Relaxed crystal structures

Sb(SO4)F3 (P212121), relaxed in r2SCAN+rVV10:
{"group": "P2_12_12_1", "cell": {"a": 5.706, "b": 8.361, "c": 10.012}, "sites": [["Sb", "4a", 0.2206, -0.0131, 0.5708], ["S", "4a", 0.0438, 0.8034, 0.8311], ["O", "4a", 0.1804, 0.2086, 0.6534], ["O", "4a", 0.0385, 0.923, 0.9445], ["O", "4a", 0.0085, 0.401, 0.7924], ["O", "4a", 0.2498, 0.2895, 0.3249], ["F", "4a", 0.0358, 1.04, 0.1906], ["F", "4a", 0.2401, 0.2141, -0.0061], ["F", "4a", 0.0309, 0.535, 1.0399]]}

(ClO2F)(ClOF3) (Pnma), relaxed in r2SCAN+rVV10:
{"group": "Pnma", "cell": {"a": 6.156, "b": 6.782, "c": 12.675}, "sites": [["Cl", "4c", 0.0337, 0.25, 0.1176], ["Cl", "4c", 0.107, 0.25, 0.6353], ["O", "4c", 0.1846, 0.25, 0.0345], ["O", "8d", 0.0178, 0.5729, 0.3614], ["F", "4c", 0.1711, 0.25, 0.2294], ["F", "4c", 0.1913, 0.25, 0.5008], ["F", "8d", 0.0171, 0.5084, 0.1323]]}

KrF2 (P212121), relaxed in r2SCAN+rVV10:
{"group": "P2_12_12_1", "cell": {"a": 11.387, "b": 9.307, "c": 6.628}, "sites": [["Kr", "4a", 0.031, 0.0418, 0.2234], ["Kr", "4a", 0.3458, 0.1463, 0.2469], ["Kr", "4a", 0.7013, 0.1492, 0.2846], ["F", "4a", 0.0923, 0.1429, -0.0024], ["F", "4a", -0.0308, -0.0656, 0.4412], ["F", "4a", 0.3896, 0.3185, 0.3791], ["F", "4a", 0.3004, -0.0267, 0.113], ["F", "4a", 0.6211, 0.1851, 0.5307], ["F", "4a", 0.7853, 0.1165, 0.0412]]}

Sc2ZrO4F2 (Pbca), relaxed in r2SCAN+rVV10:
{"group": "Pbca", "cell": {"a": 5.094, "b": 15.277, "c": 5.132}, "sites": [["Sc", "8c", 0.01, 0.1498, 0.4877], ["Zr", "4a", 0, 0, 0], ["O", "8c", 0.2441, 0.5886, 0.7468], ["O", "8c", 0.2462, 0.5774, 0.241], ["F", "8c", 0.1317, 0.7325, 0.3649]]}

(KrF2)(ClF5) (P212121), relaxed in r2SCAN+rVV10:
{"group": "P2_12_12_1", "cell": {"a": 8.266, "b": 7.829, "c": 8.559}, "sites": [["Kr", "4a", 0.8683, 0.8575, 0.8555], ["Cl", "4a", 0.142, 0.1489, 0.1317], ["F", "4a", 0.0777, -0.0453, 0.1427], ["F", "4a", 0.1276, 0.1523, 0.3277], ["F", "4a", 0.1453, 0.1182, -0.0657], ["F", "4a", -0.0562, 0.2052, 0.1172], ["F", "4a", 0.329, 0.0633, 0.1432], ["F", "4a", 0.043, 0.7018, 0.8614], ["F", "4a", 0.6941, 1.0177, 0.8549]]}

(ClOF3)(ClF3) (P212121), relaxed in r2SCAN+rVV10:
{"group": "P2_12_12_1", "cell": {"a": 8.597, "b": 8.433, "c": 7.47}, "sites": [["Cl", "4a", 0.1181, 0.1936, 0.1709], ["Cl", "4a", -0.0928, -0.0953, -0.1768], ["O", "4a", -0.0369, 0.2329, 0.1295], ["F", "4a", 0.0985, 0.2182, 0.409], ["F", "4a", 0.1753, 0.1483, -0.0475], ["F", "4a", 0.1256, 0.0043, 0.2108], ["F", "4a", 0.0858, -0.1849, -0.2018], ["F", "4a", -0.2724, 0.0037, -0.17], ["F", "4a", -0.0603, -0.0062, -0.3633]]}

(ClOF3)(ClF3) (P212121), relaxed in r2SCAN+rVV10:
{"group": "P2_12_12_1", "cell": {"a": 7.144, "b": 5.444, "c": 13.299}, "sites": [["Cl", "4a", 0.0505, 0.1733, 0.1227], ["Cl", "4a", 0.0361, 0.6854, -0.108], ["O", "4a", -0.0842, 0.3555, 0.1037], ["F", "4a", 0.2565, 0.2932, 0.1053], ["F", "4a", 0.0836, 0.2345, 0.2498], ["F", "4a", 0.0717, 0.075, -0.0074], ["F", "4a", 0.0737, 0.4584, -0.1837], ["F", "4a", 0.2627, 0.6444, -0.0649], ["F", "4a", -0.1902, 0.7001, -0.1574]]}

P4S5 (P212121), relaxed in r2SCAN+rVV10:
{"group": "P2_12_12_1", "cell": {"a": 12.517, "b": 6.905, "c": 11.098}, "sites": [["P", "4a", 0.001, 0.2034, -0.1129], ["P", "4a", -0.0434, -0.1223, -0.0894], ["P", "4a", -0.0266, 0.0984, 0.1837], ["P", "4a", 0.2067, -0.0388, 0.0114], ["S", "4a", 0.1403, 0.0319, 0.1822], ["S", "4a", -0.0478, 0.3209, 0.0543], ["S", "4a", 0.1693, 0.1938, -0.1067], ["S", "4a", -0.1074, -0.1224, 0.087], ["S", "4a", 0.109, -0.2506, -0.0716]]}

(ClO2F)(ClO3F) (P212121), relaxed in r2SCAN+rVV10:
{"group": "P2_12_12_1", "cell": {"a": 7.312, "b": 5.34, "c": 13.747}, "sites": [["Cl", "4a", 0.0784, 0.2107, 0.12], ["Cl", "4a", 0.0964, 0.7327, -0.1062], ["O", "4a", -0.0048, 0.3359, 0.0415], ["O", "4a", -0.0219, 0.2052, 0.207], ["O", "4a", 0.1724, -0.011, 0.096], ["O", "4a", 0.1565, 0.9566, -0.1529], ["O", "4a", 0.0635, 0.5263, -0.1695], ["F", "4a", 0.2474, 0.4003, 0.1473], ["F", "4a", 0.301, 0.6354, -0.049]]}
